Relaxed structures: Fm-3m Co2MnSn(110) on Fddd Sc2Te3(001)

2 cells of Co2MnSn(110) on 1 of Sc2Te3(001), with [1-12] along [110]; the film is strained by −1.5% and −1.6% in the plane and +1.7% along its normal. The learned potential PET-MAD placed the film on the substrate, for up to three pairs of terminations. DFT then relaxed up to 6 Å on each side of the interface, with the rest of the substrate held and the rest of the film rigid, and the same atoms of each slab alone.

The interface (24 Co, 12 Mn, 16 Sc, 12 Sn and 24 Te atoms), relaxed in r2SCAN+rVV10:
88
Lattice="7.1562 0 0 2.3884 6.7459 0 0 0 50.4" pbc="T T F"
Te 2.53 1.778 7.504
Te 7.02 4.969 7.5
Sc 4.773 3.379 8.049
Sc 3.577 0.004 9.547
Sc 8.35 3.374 9.547
Te 6.024 1.582 9.755
Te 3.517 5.167 9.755
Te 2.397 1.708 11.671
Sc 4.773 3.376 11.741
Te 7.152 5.039 11.671
Te 5.963 1.687 13.749
Te 3.581 5.059 13.749
Sc 1.194 3.373 13.777
Sc 0 0 15.816
Te 2.404 1.661 15.806
Sc 4.772 3.373 15.797
Te 7.141 5.085 15.806
Sc 1.194 3.373 17.835
Te 5.965 1.685 17.863
Te 3.58 5.061 17.863
Te 2.386 1.688 19.93
Te 7.159 5.058 19.93
Sc 0 0 19.959
Sc 3.578 0 21.997
Te 5.947 1.712 21.987
Sc 1.194 3.373 21.978
Te 3.598 5.034 21.987
Sc 0 0 24.016
Te 2.387 1.686 24.045
Te 7.158 5.06 24.045
Sc 3.578 0 26.092
Te 5.959 1.694 26.092
Te 3.586 5.051 26.092
Sc 0.002 0.001 28.087
Te 2.346 1.756 28.134
Sc 4.775 3.375 28.094
Te 7.2 4.991 28.134
Sc 3.578 -0.001 30.016
Te 6.021 1.73 30.235
Te 3.524 5.017 30.235
Sn 2.366 1.717 32.224
Sn 7.18 5.031 32.225
Mn 0 0.001 32.305
Co 4.763 0.839 32.289
Mn 4.773 3.374 32.306
Co 4.782 5.91 32.288
Co 7.143 2.521 32.361
Co 2.402 4.227 32.361
Mn 3.579 0.001 34.41
Co 1.208 0.858 34.382
Co 3.562 2.521 34.382
Mn 1.195 3.374 34.419
Co 5.984 4.227 34.383
Co 8.337 5.89 34.382
Sn 5.957 1.682 34.454
Sn 3.589 5.066 34.454
Mn 0 0.001 36.536
Co 4.768 0.842 36.538
Sn 2.385 1.689 36.525
Co 7.157 2.53 36.537
Mn 4.773 3.374 36.536
Co 2.389 4.218 36.537
Sn 7.16 5.059 36.525
Co 4.777 5.906 36.538
Mn 3.579 0.001 38.65
Co 1.194 0.845 38.65
Sn 5.965 1.688 38.65
Co 3.58 2.531 38.65
Mn 1.195 3.374 38.65
Co 5.966 4.218 38.65
Sn 3.581 5.061 38.65
Co 8.352 5.904 38.65
Mn 0 0.001 40.784
Co 4.772 0.845 40.784
Sn 2.386 1.688 40.784
Co 7.158 2.531 40.784
Mn 4.773 3.374 40.784
Co 2.388 4.218 40.784
Sn 7.159 5.061 40.784
Co 4.774 5.904 40.784
Mn 3.579 0.001 42.919
Co 1.194 0.845 42.919
Sn 5.965 1.688 42.919
Co 3.58 2.531 42.919
Mn 1.195 3.374 42.919
Co 5.966 4.218 42.919
Sn 3.581 5.061 42.919
Co 8.352 5.904 42.919

The strained slab of Fm-3m Co2MnSn(110) alone (24 Co, 12 Mn and 12 Sn atoms), relaxed in r2SCAN+rVV10:
48
Lattice="7.1562 0 0 2.3884 6.7459 0 0 0 24" pbc="T T F"
Sn 2.386 1.689 6.561
Sn 7.158 5.062 6.561
Co 4.794 0.861 6.71
Co 7.135 2.516 6.71
Co 2.41 4.234 6.71
Co 4.751 5.889 6.71
Mn 7.156 0.002 6.828
Mn 4.772 3.375 6.828
Mn 3.578 0.002 8.812
Co 1.23 0.872 8.812
Co 3.542 2.506 8.812
Mn 8.35 3.375 8.812
Co 6.002 4.245 8.812
Co 8.315 5.879 8.812
Sn 5.964 1.689 8.856
Sn 3.58 5.062 8.856
Mn 0 0.002 10.943
Mn 4.772 3.375 10.943
Co 4.774 0.848 10.951
Sn 2.386 1.689 10.956
Co 7.155 2.53 10.95
Co 2.39 4.221 10.951
Sn 7.159 5.062 10.956
Co 4.771 5.903 10.95
Mn 3.579 0.002 13.067
Co 1.194 0.845 13.067
Sn 5.965 1.689 13.067
Co 3.58 2.532 13.067
Mn 1.195 3.375 13.067
Co 5.966 4.218 13.067
Sn 3.581 5.062 13.067
Co 8.352 5.905 13.067
Mn 0 0.002 15.202
Co 4.772 0.845 15.202
Sn 2.387 1.689 15.202
Co 7.158 2.532 15.202
Mn 4.773 3.375 15.202
Co 2.388 4.218 15.202
Sn 7.159 5.062 15.202
Co 4.774 5.905 15.202
Mn 3.579 0.002 17.337
Co 1.194 0.845 17.337
Sn 5.965 1.689 17.337
Co 3.58 2.532 17.337
Mn 1.195 3.375 17.337
Co 5.966 4.218 17.337
Sn 3.581 5.062 17.337
Co 8.352 5.905 17.337
